Relaxed structures from a DFT study of P at the Σ3 (111)[1-10] symmetric tilt grain boundary in bcc W

They can include metastable forms and reference structures, such as a clean host or a free molecule. Learned potentials proposed many of the starting structures, and made any amorphous part.

A bicrystal and its third vector (PW120), relaxed in r2SCAN:
121
Lattice="8.9633 0 0 4.4816 7.7624 0 -0.0001 0 28.3034" pbc="T T T"
W 4.482 0 0
W 8.963 0.002 0
W 6.724 3.884 0
W 11.202 3.884 0
W 4.483 2.589 1.244
W 8.964 2.591 1.244
W 6.725 6.469 1.244
W 11.203 6.469 1.244
W 2.242 1.295 2
W 6.723 1.295 2
W 4.483 5.176 2
W 8.964 5.177 2.005
W 0.001 0.001 2.897
W 4.483 0.001 2.9
W 2.242 3.882 2.9
W 6.724 3.882 2.9
W 4.483 2.588 3.859
W 8.965 2.588 3.863
W 6.724 6.469 3.864
W 11.205 6.469 3.863
W 2.24 1.292 4.745
W 6.727 1.292 4.745
W 4.483 5.177 4.744
W 8.965 5.174 4.75
W 2.241 3.881 5.661
W 6.726 3.881 5.661
W 4.484 7.761 5.664
W 8.965 7.759 5.661
W 4.484 2.585 6.578
W 8.965 2.584 6.594
W 6.724 6.466 6.595
W 11.207 6.466 6.595
W 2.239 1.288 7.499
W 6.729 1.288 7.499
W 4.484 5.176 7.499
W 8.965 5.171 7.504
W 6.729 3.879 8.422
W 11.201 3.879 8.422
W 4.484 7.758 8.436
W 8.965 7.752 8.422
W 4.484 2.582 9.269
W 8.965 2.578 9.349
W 6.722 6.465 9.349
W 11.209 6.465 9.349
W 2.24 1.286 10.231
W 6.728 1.286 10.231
W 4.484 5.172 10.231
W 8.965 5.169 10.245
W 6.749 3.888 11.175
W 11.181 3.888 11.175
W 8.965 7.727 11.175
W 4.484 7.755 11.218
W 4.484 2.58 11.908
W 8.965 2.581 12.127
W 6.726 6.46 12.127
W 11.204 6.46 12.127
W 2.23 1.28 12.886
W 6.736 1.279 12.886
W 4.483 5.181 12.886
W 8.965 5.167 12.896
P 4.482 2.583 14.152
W 6.733 3.879 14.151
W 11.194 3.879 14.151
W 8.964 7.744 14.152
W 4.482 7.754 14.152
W 2.228 1.279 15.418
W 6.733 1.28 15.418
W 4.481 5.181 15.418
W 8.962 5.168 15.408
W 8.962 2.582 16.176
W 6.723 6.46 16.176
W 11.202 6.461 16.176
W 4.48 2.58 16.396
W 6.746 3.888 17.128
W 11.178 3.888 17.128
W 8.962 7.727 17.128
W 4.48 7.755 17.085
W 2.236 1.286 18.073
W 6.724 1.286 18.072
W 4.48 5.172 18.073
W 8.962 5.169 18.059
W 4.48 2.582 19.035
W 8.962 2.579 18.954
W 6.718 6.465 18.954
W 11.205 6.465 18.954
W 6.726 3.879 19.881
W 11.197 3.879 19.881
W 4.48 7.758 19.867
W 8.961 7.752 19.881
W 2.235 1.288 20.804
W 6.725 1.288 20.804
W 4.48 5.176 20.804
W 8.961 5.171 20.799
W 4.48 2.585 21.726
W 8.961 2.585 21.709
W 6.72 6.467 21.709
W 11.203 6.467 21.709
W 6.722 3.881 22.643
W 11.201 3.881 22.643
W 4.48 7.761 22.64
W 8.961 7.759 22.643
W 2.237 1.292 23.559
W 6.723 1.292 23.559
W 4.48 5.177 23.559
W 8.962 5.174 23.553
W 4.48 2.588 24.444
W 8.962 2.588 24.44
W 6.721 6.469 24.44
W 11.202 6.469 24.44
W 4.48 0.001 25.403
W 8.962 0.001 25.407
W 6.721 3.882 25.403
W 11.203 3.882 25.403
W 2.239 1.295 26.303
W 6.721 1.295 26.303
W 4.481 5.176 26.303
W 8.962 5.177 26.298
W 4.481 2.589 27.059
W 8.962 2.591 27.059
W 6.723 6.469 27.059
W 11.201 6.469 27.059

A bicrystal and its third vector (PW60), relaxed in r2SCAN:
61
Lattice="4.4816 0 -0.0004 0 7.7624 -0.0001 -0.0023 -0.0005 28.4126" pbc="T T T"
W 2.242 3.884 0
W 0.001 7.76 0
W 4.48 2.589 1.244
W 2.239 6.466 1.244
W 2.239 1.295 1.993
W 4.48 5.173 2
W 2.239 3.881 2.898
W 4.48 7.761 2.894
W 4.48 2.587 3.855
W 2.239 6.469 3.86
W 2.239 1.29 4.738
W 4.48 5.177 4.743
W 2.239 3.882 5.657
W 4.48 7.761 5.659
W 4.48 2.586 6.58
W 2.239 6.469 6.594
W 2.239 1.289 7.499
W 4.48 5.179 7.504
W 2.239 3.886 8.411
W 4.48 7.757 8.426
W 4.48 2.585 9.283
W 2.239 6.473 9.359
W 2.239 1.292 10.233
W 4.48 5.174 10.243
W 2.239 3.908 11.163
W 4.48 7.733 11.207
W 4.48 2.584 11.95
W 2.239 6.466 12.154
W 2.239 1.275 12.916
W 4.48 5.195 12.929
P 4.479 2.62 14.207
W 2.238 3.892 14.205
W 4.48 7.735 14.207
W 2.239 1.275 15.498
W 4.48 5.196 15.484
W 2.239 6.466 16.26
W -0.001 2.585 16.464
W -0.002 7.734 17.206
W 2.239 3.908 17.25
W 2.239 1.292 18.18
W -0.002 5.175 18.171
W -0.001 2.586 19.131
W 2.239 6.473 19.055
W 2.239 3.887 20.002
W -0.001 7.757 19.987
W 2.239 1.289 20.915
W -0.001 5.18 20.91
W -0.001 2.587 21.834
W 2.239 6.47 21.82
W -0.001 -0.001 22.754
W 2.239 3.883 22.756
W 2.239 1.291 23.675
W -0.002 5.178 23.671
W -0.002 2.587 24.559
W 2.239 6.469 24.554
W -0.002 -0.001 25.519
W 2.239 3.882 25.516
W 2.239 1.295 26.42
W -0.002 5.174 26.415
W -0.002 2.589 27.17
W 2.239 6.467 27.171
